Relaxed crystal structures

Ba5Nb5O14 (P2/m), relaxed in r2SCAN:
{"group": "P2/m", "cell": {"a": 9.176, "b": 4.092, "c": 9.174, "beta": 89.88}, "sites": [["Ba", "1a", 0, 0, 0], ["Ba", "2m", 0.2012, 0, 0.6012], ["Ba", "2m", 0.3983, 0, 0.201], ["Nb", "1h", 0.5, 0.5, 0.5], ["Nb", "2n", 0.0981, 0.5, 0.3042], ["Nb", "2n", 0.3001, 0.5, 0.9009], ["O", "1e", 0.5, 0.5, 0], ["O", "1g", 0.5, 0, 0.5], ["O", "2m", 0.0963, 0, 0.3073], ["O", "2m", 0.3004, 0, 0.9007], ["O", "2n", 0.1027, 0.5, 0.7983], ["O", "2n", 0.2006, 0.5, 0.0977], ["O", "2n", 0.2993, 0.5, 0.4046], ["O", "2n", 0.4056, 0.5, 0.703]]}

NaBaNb2O6 (Fm-3m), relaxed in r2SCAN:
{"group": "Fm-3m", "cell": {"a": 8.058}, "sites": [["Ba", "4a", 0, 0, 0], ["Na", "4b", 0.5, 0.5, 0.5], ["Nb", "8c", 0.25, 0.25, 0.25], ["O", "24d", 0, 0.25, 0.25]]}

Ba2TiNbO6 (Fm-3m), relaxed in r2SCAN:
{"group": "Fm-3m", "cell": {"a": 8.098}, "sites": [["Ba", "8c", 0.25, 0.25, 0.25], ["Ti", "4a", 0, 0, 0], ["Nb", "4b", 0.5, 0.5, 0.5], ["O", "24e", 0.2492, 0, 0]]}

BaPbTiNbO6 (F-43m), relaxed in r2SCAN:
{"group": "F-43m", "cell": {"a": 8.048}, "sites": [["Ba", "4c", 0.25, 0.25, 0.25], ["Pb", "4d", 0.75, 0.75, 0.75], ["Ti", "4a", 0, 0, 0], ["Nb", "4b", 0.5, 0.5, 0.5], ["O", "24f", 0.2489, 0, 0]]}

BaPbNbVO6 (F-43m), relaxed in r2SCAN:
{"group": "F-43m", "cell": {"a": 8.033}, "sites": [["Ba", "4c", 0.25, 0.25, 0.25], ["Pb", "4d", 0.75, 0.75, 0.75], ["V", "4a", 0, 0, 0], ["Nb", "4b", 0.5, 0.5, 0.5], ["O", "24f", 0.2509, 0, 0]]}

KBa2PbTi2Nb2O12 (P-4m2), relaxed in r2SCAN:
{"group": "P-4m2", "cell": {"a": 5.672, "c": 8.017}, "sites": [["Pb", "1a", 0, 0, 0], ["Ba", "1b", 0.5, 0.5, 0], ["K", "1c", 0.5, 0.5, 0.5], ["Ba", "1d", 0, 0, 0.5], ["Ti", "2g", 0, 0.5, 0.2495], ["Nb", "2g", 0, 0.5, 0.746], ["O", "2g", 0, 0.5, 0.0014], ["O", "2g", 0, 0.5, 0.4996], ["O", "8l", 0.2467, 0.2484, 0.2469]]}

Ba2PbInTi2Nb2O12 (P-4m2), relaxed in r2SCAN:
{"group": "P-4m2", "cell": {"a": 5.69, "c": 8.041}, "sites": [["Pb", "1a", 0, 0, 0], ["Ba", "1b", 0.5, 0.5, 0], ["In", "1c", 0.5, 0.5, 0.5], ["Ba", "1d", 0, 0, 0.5], ["Ti", "2g", 0, 0.5, 0.2464], ["Nb", "2g", 0, 0.5, 0.7467], ["O", "2g", 0, 0.5, 0.002], ["O", "2g", 0, 0.5, 0.5008], ["O", "8l", 0.2454, 0.2469, 0.2442]]}

Ba4Pb3Ti4Nb4O24 (P-43m), relaxed in r2SCAN:
{"group": "P-43m", "cell": {"a": 8.01}, "sites": [["Ba", "1b", 0.5, 0.5, 0.5], ["Ba", "3d", 0.5, 0, 0], ["Pb", "3c", 0, 0.5, 0.5], ["Ti", "4e", 0.2505, 0.2505, 0.2505], ["Nb", "4e", 0.755, 0.755, 0.755], ["O", "12i", 0.2556, 0.2556, 0.0008], ["O", "12i", 0.2504, 0.2504, 0.4989]]}

Ba4Pb2Ti4SnNb4O24 (P-42m), relaxed in r2SCAN:
{"group": "P-42m", "cell": {"a": 8.004, "c": 8.007}, "sites": [["Ba", "1b", 0.5, 0.5, 0.5], ["Ba", "1c", 0, 0, 0.5], ["Ba", "2e", 0.5, 0, 0], ["Sn", "1d", 0.5, 0.5, 0], ["Pb", "2f", 0.5, 0, 0.5], ["Ti", "4n", 0.2505, 0.2505, 0.25], ["Nb", "4n", 0.7546, 0.7546, 0.7549], ["O", "4n", 0.2568, 0.2568, 0.0009], ["O", "8o", 0.2557, 0.0009, 0.255], ["O", "4n", 0.2503, 0.2503, 0.499], ["O", "8o", 0.2508, 0.499, 0.2503]]}

TlBa2PbTi2Nb2O12 (P-4m2), relaxed in r2SCAN:
{"group": "P-4m2", "cell": {"a": 5.695, "c": 8.043}, "sites": [["Pb", "1a", 0, 0, 0], ["Ba", "1b", 0.5, 0.5, 0], ["Tl", "1c", 0.5, 0.5, 0.5], ["Ba", "1d", 0, 0, 0.5], ["Ti", "2g", 0, 0.5, 0.2461], ["Nb", "2g", 0, 0.5, 0.7467], ["O", "2g", 0, 0.5, 0.0021], ["O", "2g", 0, 0.5, 0.5009], ["O", "8l", 0.2451, 0.2464, 0.2435]]}

Ba4Pb3Ti4Nb4O24 (P-42m), relaxed in r2SCAN:
{"group": "P-42m", "cell": {"a": 8.01, "c": 8.003}, "sites": [["Ba", "1b", 0.5, 0.5, 0.5], ["Ba", "1c", 0, 0, 0.5], ["Ba", "2f", 0.5, 0, 0.5], ["Pb", "1d", 0.5, 0.5, 0], ["Pb", "2e", 0.5, 0, 0], ["Ti", "4n", 0.2494, 0.2494, 0.2467], ["Nb", "4n", 0.7553, 0.7553, 0.758], ["O", "4n", 0.2554, 0.2554, 0.0023], ["O", "8o", 0.254, 0.0012, 0.2511], ["O", "4n", 0.2499, 0.2499, 0.5002], ["O", "8o", 0.2495, 0.4991, 0.2471]]}

Ba4Pb3Ti4Nb4O24 (P-3m1), relaxed in r2SCAN:
{"group": "P-3m1", "cell": {"a": 5.727, "c": 18.588}, "sites": [["Pb", "2d", "1/3", "2/3", 0.1542], ["Ba", "2d", "2/3", "1/3", 0.2461], ["Ba", "2d", "1/3", "2/3", 0.3635], ["Pb", "1b", 0, 0, 0.5], ["Nb", "2d", "2/3", "1/3", 0.0536], ["Nb", "2d", "2/3", "1/3", 0.4376], ["Ti", "2c", 0, 0, 0.1652], ["Ti", "2c", 0, 0, 0.3147], ["O", "3e", 0.5, 0, 0], ["O", "6i", 0.8294, 0.1706, 0.1241], ["O", "6i", 0.1526, 0.8474, 0.2479], ["O", "6i", 0.8345, 0.1655, 0.3764], ["O", "3f", 0.5, 0, 0.5]]}

Ba4Pb3Ti4Nb4O24 (R-3m), relaxed in r2SCAN:
{"group": "R-3m", "cell": {"a": 5.665, "c": 55.522}, "sites": [["Pb", "6c", 0, 0, 0.3735], ["Pb", "3b", 0, 0, 0.5], ["Ba", "6c", 0, 0, 0.2504], ["Ba", "6c", 0, 0, 0.1253], ["Nb", "6c", 0, 0, 0.3132], ["Nb", "6c", 0, 0, 0.4368], ["Ti", "6c", 0, 0, 0.0598], ["Ti", "6c", 0, 0, 0.1866], ["O", "9e", 0.5, 0, 0], ["O", "9d", 0.5, 0, 0.5], ["O", "18h", 0.5002, 0.4998, 0.1253], ["O", "18h", 0.4994, 0.5006, 0.2501], ["O", "18h", 0.4988, 0.5012, 0.3756]]}
